Relaxed structures from a DFT study of CHCHCHCHC adsorbed on Ru/Si-terminated CsCl-type RuSi(110)

They can include metastable forms and reference structures, such as a clean host or a free molecule. Learned potentials proposed many of the starting structures, and made any amorphous part.

A slab (C5H4Ru32Si32), relaxed in rev-vdW-DF2 with the first 32 atoms held:
73
Lattice="10.1525 0 0 -3.3842 9.5719 0 0 0 22.5" pbc="T T F"
Ru 0.846 1.196 6
Si 3.384 1.196 6
Ru 5.922 1.196 6
Si 8.46 1.196 6
Si 0 3.59 6
Ru 2.538 3.59 6
Si 5.076 3.59 6
Ru 7.614 3.59 6
Ru -0.846 5.982 6
Si 1.692 5.982 6
Ru 4.23 5.982 6
Si 6.768 5.982 6
Si -1.692 8.375 6
Ru 0.846 8.375 6
Si 3.384 8.375 6
Ru 5.922 8.375 6
Si 0 0 8.072
Ru 2.538 0 8.072
Si 5.076 0 8.072
Ru 7.614 0 8.072
Ru -0.846 2.393 8.072
Si 1.692 2.393 8.072
Ru 4.23 2.393 8.072
Si 6.768 2.393 8.072
Si -1.692 4.786 8.072
Ru 0.846 4.786 8.072
Si 3.384 4.786 8.072
Ru 5.922 4.786 8.072
Ru -2.538 7.179 8.072
Si 0 7.179 8.072
Ru 2.538 7.179 8.072
Si 5.076 7.179 8.072
Ru 0.837 1.184 10.074
Ru 5.92 1.184 10.096
Ru 2.55 3.612 10.076
Ru 7.633 3.564 10.109
Ru -0.868 5.978 10.086
Si 1.705 6.005 10.136
Ru 4.247 5.987 10.077
Ru 0.814 8.386 10.106
Ru 5.926 8.371 10.084
Si 3.366 1.242 10.22
Si 8.459 1.195 10.182
Si 5.087 3.603 10.153
Si 6.765 5.986 10.182
Si -1.692 8.367 10.177
Si 3.403 8.37 10.172
Si 0.03 3.573 10.25
Si 0.054 0.064 12.14
Ru 5.901 4.761 12.117
Ru 0.811 4.891 12.139
Ru 2.556 7.152 12.102
Ru 7.595 7.205 12.13
Ru 4.269 9.547 12.126
Ru 2.607 0.019 12.196
Ru 4.292 2.342 12.199
Ru 9.268 2.405 12.202
Si 3.309 4.68 12.246
Si 8.418 4.831 12.21
Si 5.066 7.145 12.245
Si 1.785 9.511 12.203
Si 6.76 2.366 12.324
Si 0.009 7.238 12.314
C 2.687 1.833 13.423
Si 1.213 2.969 13.388
C 2.662 0.77 14.389
C -0.028 2.273 14.549
H 3.608 0.327 14.723
H -0.892 2.831 14.922
C 1.521 0.419 15.191
C 0.308 1.085 15.259
H -1.73 9.125 15.845
H 9.722 0.684 15.963

A slab (C5H4Ru32Si32), relaxed in rev-vdW-DF2 with the first 32 atoms held:
73
Lattice="10.1525 0 0 -3.3842 9.5719 0 0 0 22.5" pbc="T T F"
Ru 0.846 1.196 6
Si 3.384 1.196 6
Ru 5.922 1.196 6
Si 8.46 1.196 6
Si 0 3.59 6
Ru 2.538 3.59 6
Si 5.076 3.59 6
Ru 7.614 3.59 6
Ru -0.846 5.982 6
Si 1.692 5.982 6
Ru 4.23 5.982 6
Si 6.768 5.982 6
Si -1.692 8.375 6
Ru 0.846 8.375 6
Si 3.384 8.375 6
Ru 5.922 8.375 6
Si 0 0 8.072
Ru 2.538 0 8.072
Si 5.076 0 8.072
Ru 7.614 0 8.072
Ru -0.846 2.393 8.072
Si 1.692 2.393 8.072
Ru 4.23 2.393 8.072
Si 6.768 2.393 8.072
Si -1.692 4.786 8.072
Ru 0.846 4.786 8.072
Si 3.384 4.786 8.072
Ru 5.922 4.786 8.072
Ru -2.538 7.179 8.072
Si 0 7.179 8.072
Ru 2.538 7.179 8.072
Si 5.076 7.179 8.072
Ru 0.851 1.204 10.093
Ru 5.923 1.177 10.063
Ru 2.546 3.591 10.094
Ru 7.561 3.58 10.088
Ru -0.866 6.006 10.094
Ru 4.261 5.969 10.1
Ru 0.85 8.38 10.075
Ru 5.96 8.364 10.117
Si 3.389 1.189 10.158
Si 8.471 1.196 10.181
Si -0.035 3.601 10.23
Si 5.054 3.576 10.169
Si 1.697 5.981 10.155
Si -1.694 8.389 10.192
Si 3.373 8.379 10.161
Si 6.814 5.976 10.272
Ru 2.566 0.01 12.116
Ru 4.263 2.351 12.1
Ru 0.846 4.79 12.133
Si 0.022 7.199 12.143
Ru 2.524 7.177 12.106
Ru 4.211 9.57 12.11
Ru -0.783 2.318 12.153
Si 6.798 2.33 12.176
Si 5.028 7.217 12.157
Si 0.015 0.002 12.286
Si 1.714 2.401 12.254
Si 3.328 4.773 12.282
Ru 5.79 4.849 12.251
Ru 7.569 7.19 12.277
Si 1.699 9.561 12.28
Si -1.302 4.968 13.095
C 7.439 3.759 13.319
C 6.366 4.117 14.226
C -1.763 6.366 14.219
C 6.044 5.487 14.456
C 7.017 6.591 14.467
H 5.681 3.352 14.611
H -1.034 7.037 14.683
H 5.106 5.682 14.985
H 6.711 7.476 15.036

A slab (C5H4Ru32Si32), relaxed in rev-vdW-DF2 with the first 32 atoms held:
73
Lattice="10.1525 0 0 -3.3842 9.5719 0 0 0 22.5" pbc="T T F"
Ru 0.846 1.196 6
Si 3.384 1.196 6
Ru 5.922 1.196 6
Si 8.46 1.196 6
Si 0 3.59 6
Ru 2.538 3.59 6
Si 5.076 3.59 6
Ru 7.614 3.59 6
Ru -0.846 5.982 6
Si 1.692 5.982 6
Ru 4.23 5.982 6
Si 6.768 5.982 6
Si -1.692 8.375 6
Ru 0.846 8.375 6
Si 3.384 8.375 6
Ru 5.922 8.375 6
Si 0 0 8.072
Ru 2.538 0 8.072
Si 5.076 0 8.072
Ru 7.614 0 8.072
Ru -0.846 2.393 8.072
Si 1.692 2.393 8.072
Ru 4.23 2.393 8.072
Si 6.768 2.393 8.072
Si -1.692 4.786 8.072
Ru 0.846 4.786 8.072
Si 3.384 4.786 8.072
Ru 5.922 4.786 8.072
Ru -2.538 7.179 8.072
Si 0 7.179 8.072
Ru 2.538 7.179 8.072
Si 5.076 7.179 8.072
Ru 5.931 1.191 10.059
Ru 2.523 3.577 10.137
Ru 7.613 3.599 10.094
Ru -0.858 5.993 10.082
Ru 4.228 5.992 10.078
Ru 0.863 8.366 10.078
Ru 5.949 8.392 10.141
Ru 0.848 1.202 10.182
Si 3.432 1.171 10.167
Si 8.424 1.216 10.171
Si -0.01 3.603 10.18
Si 5.09 3.599 10.155
Si 1.703 5.982 10.15
Si 6.767 5.988 10.201
Si -1.667 8.378 10.18
Si 3.378 8.371 10.166
Ru 4.336 2.406 12.104
Ru 5.856 4.798 12.125
Ru 2.531 7.137 12.12
Ru 4.158 9.563 12.112
Si 9.96 0.16 12.205
Si 1.975 2.21 12.235
Ru 9.183 2.5 12.188
Ru 0.742 4.8 12.16
Si 8.341 4.854 12.236
Ru -2.439 7.18 12.151
Si 5.07 7.167 12.208
Ru -0.752 9.461 12.162
Si 3.32 4.744 12.284
Si 0.06 7.107 12.274
Si 1.673 9.562 12.284
Si 6.776 2.411 12.387
C 0.772 3.066 13.303
C -2.453 9.226 13.615
H -2.409 8.097 13.867
C 0.064 2.679 14.457
C 0.829 0.272 14.92
H -0.512 3.459 14.971
C 0.349 1.516 15.259
H -2.317 9.191 15.767
H 0.168 1.665 16.329

A slab (C5H4Ru32Si32), relaxed in rev-vdW-DF2 with the first 32 atoms held:
73
Lattice="10.1525 0 0 -3.3842 9.5719 0 0 0 22.5" pbc="T T F"
Ru 0.846 1.196 6
Si 3.384 1.196 6
Ru 5.922 1.196 6
Si 8.46 1.196 6
Si 0 3.59 6
Ru 2.538 3.59 6
Si 5.076 3.59 6
Ru 7.614 3.59 6
Ru -0.846 5.982 6
Si 1.692 5.982 6
Ru 4.23 5.982 6
Si 6.768 5.982 6
Si -1.692 8.375 6
Ru 0.846 8.375 6
Si 3.384 8.375 6
Ru 5.922 8.375 6
Si 0 0 8.072
Ru 2.538 0 8.072
Si 5.076 0 8.072
Ru 7.614 0 8.072
Ru -0.846 2.393 8.072
Si 1.692 2.393 8.072
Ru 4.23 2.393 8.072
Si 6.768 2.393 8.072
Si -1.692 4.786 8.072
Ru 0.846 4.786 8.072
Si 3.384 4.786 8.072
Ru 5.922 4.786 8.072
Ru -2.538 7.179 8.072
Si 0 7.179 8.072
Ru 2.538 7.179 8.072
Si 5.076 7.179 8.072
Ru 0.843 1.191 10.102
Ru 2.521 3.6 10.068
Ru -0.851 5.973 10.073
Ru 4.216 5.995 10.067
Ru 0.86 8.384 10.081
Ru 5.885 8.402 10.141
Si 3.377 1.187 10.159
Ru 5.988 1.173 10.191
Si 8.472 1.207 10.186
Si 0 3.573 10.189
Si 5.033 3.615 10.16
Ru 7.631 3.558 10.157
Si 1.684 5.975 10.161
Si 6.772 5.984 10.151
Si -1.667 8.366 10.183
Si 3.372 8.373 10.202
Ru 4.139 2.393 12.095
Ru 0.822 4.785 12.111
Ru 5.89 4.853 12.097
Ru -2.517 7.145 12.11
Ru 2.521 7.151 12.112
Ru -0.783 9.56 12.13
Ru -0.737 2.261 12.219
Si 8.458 4.774 12.223
Si 5.09 7.131 12.209
Si -3.245 9.501 12.21
Si 5.129 0.007 12.276
Si 1.704 2.39 12.336
Si 6.51 2.564 12.25
Si 3.36 4.769 12.273
Si 0.004 7.176 12.258
Ru 4.341 9.467 12.397
C 7.693 1.721 13.336
C 4.853 8.796 14.27
C 8.472 2.176 14.423
H 4.612 7.766 14.573
H 8.378 3.216 14.756
C 9.15 1.286 15.285
C 5.559 9.476 15.259
H -0.409 1.714 16.098
H 5.937 8.901 16.111

A slab (C5H4Ru32Si32), relaxed in rev-vdW-DF2 with the first 32 atoms held:
73
Lattice="10.1525 0 0 -3.3842 9.5719 0 0 0 22.5" pbc="T T F"
Ru 0.846 1.196 6
Si 3.384 1.196 6
Ru 5.922 1.196 6
Si 8.46 1.196 6
Si 0 3.59 6
Ru 2.538 3.59 6
Si 5.076 3.59 6
Ru 7.614 3.59 6
Ru -0.846 5.982 6
Si 1.692 5.982 6
Ru 4.23 5.982 6
Si 6.768 5.982 6
Si -1.692 8.375 6
Ru 0.846 8.375 6
Si 3.384 8.375 6
Ru 5.922 8.375 6
Si 0 0 8.072
Ru 2.538 0 8.072
Si 5.076 0 8.072
Ru 7.614 0 8.072
Ru -0.846 2.393 8.072
Si 1.692 2.393 8.072
Ru 4.23 2.393 8.072
Si 6.768 2.393 8.072
Si -1.692 4.786 8.072
Ru 0.846 4.786 8.072
Si 3.384 4.786 8.072
Ru 5.922 4.786 8.072
Ru -2.538 7.179 8.072
Si 0 7.179 8.072
Ru 2.538 7.179 8.072
Si 5.076 7.179 8.072
Ru 0.86 1.215 10.138
Ru 5.932 1.213 10.09
Ru 2.551 3.614 10.075
Ru -0.839 5.957 10.144
Ru 4.225 6.017 10.065
Ru 0.85 8.371 10.063
Ru 5.905 8.403 10.065
Si 3.39 1.202 10.183
Si 8.454 1.209 10.198
Si 0.026 3.571 10.22
Si 5.059 3.58 10.158
Ru 7.673 3.571 10.19
Si 1.698 5.982 10.17
Si 6.726 6.005 10.154
Si -1.684 8.369 10.155
Si 3.382 8.383 10.164
Ru 7.597 0.012 12.127
Ru 4.242 2.382 12.129
Ru 5.817 4.784 12.089
Ru 2.534 7.198 12.103
Ru 7.549 7.238 12.098
Ru -0.782 9.493 12.105
Si 6.723 9.528 12.133
Si 5.082 0.001 12.235
Ru 0.943 4.719 12.188
Si -0.003 7.128 12.23
Ru -0.668 2.354 12.322
Si 6.816 2.414 12.293
Si 3.361 4.761 12.286
Si 8.177 4.941 12.26
Si 5.044 7.162 12.276
Si 1.8 2.273 12.472
C -0.773 4.124 13.346
C 0.683 1.777 14.052
H 0.741 0.704 14.282
C -0.032 4.675 14.411
H -0.259 5.706 14.706
C 0.937 2.557 15.207
C 0.736 3.915 15.333
H 1.382 2.033 16.061
H 1.104 4.426 16.226
